Relaxed crystal structures

PtIr2(NH3)10Cl10 (C2/m), relaxed in r2SCAN+D4:
{"group": "C2/m", "cell": {"a": 11.119, "b": 7.87, "c": 13.345, "beta": 99.76}, "sites": [["Pt", "2a", 0, 0, 0], ["Ir", "4i", 0.3289, 0, 0.6989], ["N", "4i", 0.5021, 0, 0.7862], ["N", "8j", 0.1152, 0.3122, 0.3945], ["N", "8j", 0.2329, 0.3156, 0.2096], ["H", "4i", 0.4325, 0, 0.2597], ["H", "8j", 0.0175, 0.3974, 0.8333], ["H", "8j", 0.0254, 0.2787, 0.3785], ["H", "8j", 0.1307, 0.3507, 0.4688], ["H", "8j", 0.1792, 0.2957, 0.1408], ["H", "8j", 0.1642, 0.2025, 0.3928], ["H", "8j", 0.1835, 0.1498, 0.8054], ["H", "8j", 0.256, 0.2993, 0.7543], ["Cl", "4g", 0, 0.2946, 0], ["Cl", "4i", 0.007, 0, 0.1767], ["Cl", "4i", 0.1315, 0, 0.599], ["Cl", "4i", 0.2132, 0, 0.0238], ["Cl", "4i", 0.3186, 0, 0.3765]]}

ScPtAs (F-43m), relaxed in r2SCAN+D4:
{"group": "F-43m", "cell": {"a": 6.112}, "sites": [["Sc", "4b", 0.5, 0.5, 0.5], ["Pt", "4c", 0.25, 0.25, 0.25], ["As", "4a", 0, 0, 0]]}

YPtAs (P63/mmc), relaxed in r2SCAN+D4:
{"group": "P6_3/mmc", "cell": {"a": 4.259, "c": 15.263}, "sites": [["Y", "2a", 0, 0, 0], ["Y", "2b", 0, 0, 0.25], ["Pt", "4f", "1/3", "2/3", 0.1348], ["As", "4f", "1/3", "2/3", 0.6171]]}

YPtN (F-43m), relaxed in r2SCAN+D4:
{"group": "F-43m", "cell": {"a": 5.727}, "sites": [["Y", "4b", 0.5, 0.5, 0.5], ["N", "4c", 0.25, 0.25, 0.25], ["Pt", "4a", 0, 0, 0]]}

Y2PtN2 (I4/mmm), relaxed in r2SCAN+D4:
{"group": "I4/mmm", "cell": {"a": 3.427, "c": 12.674}, "sites": [["Pt", "2a", 0, 0, 0], ["N", "4e", 0, 0, 0.1653], ["Y", "4e", 0, 0, 0.3458]]}

Li2PtH2 (I4/mmm), relaxed in r2SCAN+D4:
{"group": "I4/mmm", "cell": {"a": 3.108, "c": 10.01}, "sites": [["Pt", "2a", 0, 0, 0], ["H", "4e", 0, 0, 0.1647], ["Li", "4e", 0, 0, 0.3609]]}

ThPtGe (F-43m), relaxed in r2SCAN:
{"group": "F-43m", "cell": {"a": 6.552}, "sites": [["Th", "4b", 0.5, 0.5, 0.5], ["Ge", "4c", 0.25, 0.25, 0.25], ["Pt", "4a", 0, 0, 0]]}

LuPtAs (F-43m), relaxed in r2SCAN+D4:
{"group": "F-43m", "cell": {"a": 6.235}, "sites": [["Lu", "4b", 0.5, 0.5, 0.5], ["As", "4c", 0.25, 0.25, 0.25], ["Pt", "4a", 0, 0, 0]]}

LiYPtGe (F-43m), relaxed in r2SCAN:
{"group": "F-43m", "cell": {"a": 6.472}, "sites": [["Y", "4b", 0.5, 0.5, 0.5], ["Ge", "4c", 0.25, 0.25, 0.25], ["Pt", "4a", 0, 0, 0], ["Li", "4d", 0.75, 0.75, 0.75]]}

LaPtAs (F-43m), relaxed in r2SCAN+D4:
{"group": "F-43m", "cell": {"a": 6.607}, "sites": [["La", "4b", 0.5, 0.5, 0.5], ["As", "4c", 0.25, 0.25, 0.25], ["Pt", "4a", 0, 0, 0]]}

ZrPtSi (Pnma), relaxed in r2SCAN+D4:
{"group": "Pnma", "cell": {"a": 6.612, "b": 3.903, "c": 7.551}, "sites": [["Zr", "4c", 0.0241, 0.25, 0.6779], ["Pt", "4c", 0.1453, 0.25, 0.0647], ["Si", "4c", 0.7639, 0.25, 0.1216]]}
